Relaxed structures: Fm-3m Pb(111) on Pmn21 Cu3AsS4(010)

4 cells of Pb(111) on 1 of Cu3AsS4(010), with [1-21] along [001]; the film is strained by +4.5% and +0.5% in the plane and −2.7% along its normal. The learned potential PET-MAD placed the film on the substrate, for up to three pairs of terminations. DFT then relaxed up to 6 Å on each side of the interface, with the rest of the substrate held and the rest of the film rigid, and the same atoms of each slab alone.

The interface (As8Cu24Pb20S32), relaxed in r2SCAN+rVV10:
84
Lattice="6.1074 0 0 0 7.3351 0 0 0 50.4" pbc="T T F"
S 0.669 1.859 6.722
S 0.67 5.47 6.724
Cu 2.725 1.772 7.439
Cu 2.726 5.554 7.44
S 3.825 3.664 7.699
As 6.079 3.664 7.805
Cu 0.078 7.332 7.932
S 3.882 7.331 8.038
S 0.753 3.672 9.925
Cu 3.032 3.666 9.873
S 0.798 7.334 10.103
As 3.042 7.333 10.118
Cu 6.064 1.872 11.043
Cu 6.062 5.469 11.048
S 3.807 1.86 11.11
S 3.804 5.471 11.11
S 0.753 1.839 13.175
Cu 3.01 1.821 13.234
S 0.753 5.497 13.175
Cu 3.01 5.515 13.234
As 0.002 3.668 14.245
S 3.871 3.668 14.218
S 3.833 0 14.326
Cu 6.101 0 14.319
S 0.779 3.668 16.334
Cu 3.048 3.668 16.341
S 0.817 0 16.443
As 3.055 0 16.416
Cu 6.064 1.847 17.426
Cu 6.064 5.488 17.426
S 3.807 1.829 17.486
S 3.807 5.506 17.486
S 0.753 1.839 19.558
Cu 3.01 1.821 19.617
S 0.753 5.497 19.558
Cu 3.01 5.515 19.617
As 0.002 3.668 20.627
S 3.871 3.668 20.6
S 3.833 0 20.709
Cu 6.101 0 20.702
S 0.779 3.668 22.717
Cu 3.048 3.668 22.724
S 0.817 0 22.826
As 3.055 0 22.799
Cu 6.064 1.847 23.809
Cu 6.064 5.488 23.809
S 3.807 1.829 23.868
S 3.807 5.506 23.868
Cu 2.972 1.841 25.982
S 0.727 1.866 25.959
Cu 2.936 5.376 25.984
S 0.703 5.52 25.958
S 3.755 7.26 26.921
Cu 6.026 0.038 27.061
S 3.832 3.624 27.066
As 6.101 3.702 27.083
As 3.096 0.484 28.975
S 0.781 0.087 29.168
Cu 3.072 3.911 29.173
S 0.82 3.819 29.289
Cu 6.011 1.889 30.074
S 3.762 5.911 30.098
Cu 6.028 5.665 30.307
S 4.056 2.653 30.853
Pb 2.111 5.949 32.433
Pb 5.24 0.317 32.491
Pb 1.995 2.114 32.679
Pb 5.33 4.156 32.718
Pb 2.829 4.112 35.405
Pb 2.951 0.43 35.462
Pb 5.875 2.241 35.487
Pb 6.012 6.094 35.55
Pb 0.808 0.485 38.265
Pb 3.861 2.319 38.265
Pb 0.808 4.153 38.265
Pb 3.861 5.986 38.265
Pb 4.837 0.484 41.121
Pb 1.784 2.318 41.121
Pb 4.837 4.152 41.121
Pb 1.784 5.986 41.121
Pb 2.76 0.49 43.789
Pb 5.814 2.324 43.789
Pb 2.76 4.158 43.789
Pb 5.814 5.991 43.789

The strained slab of Fm-3m Pb(111) alone (Pb20), relaxed in r2SCAN+rVV10:
20
Lattice="6.1074 0 0 0 7.3351 0 0 0 25.6" pbc="T T F"
Pb 5.096 0.474 7.276
Pb 2.03 2.311 7.273
Pb 5.096 4.148 7.276
Pb 2.031 5.979 7.272
Pb 2.933 0.475 9.984
Pb 5.98 2.308 9.987
Pb 2.932 4.142 9.984
Pb 5.983 5.975 9.988
Pb 0.788 0.472 12.784
Pb 3.842 2.306 12.784
Pb 0.788 4.139 12.784
Pb 3.842 5.973 12.784
Pb 4.818 0.471 15.639
Pb 1.764 2.305 15.639
Pb 4.818 4.139 15.639
Pb 1.764 5.972 15.639
Pb 2.741 0.477 18.308
Pb 5.795 2.311 18.308
Pb 2.741 4.144 18.308
Pb 5.795 5.978 18.308
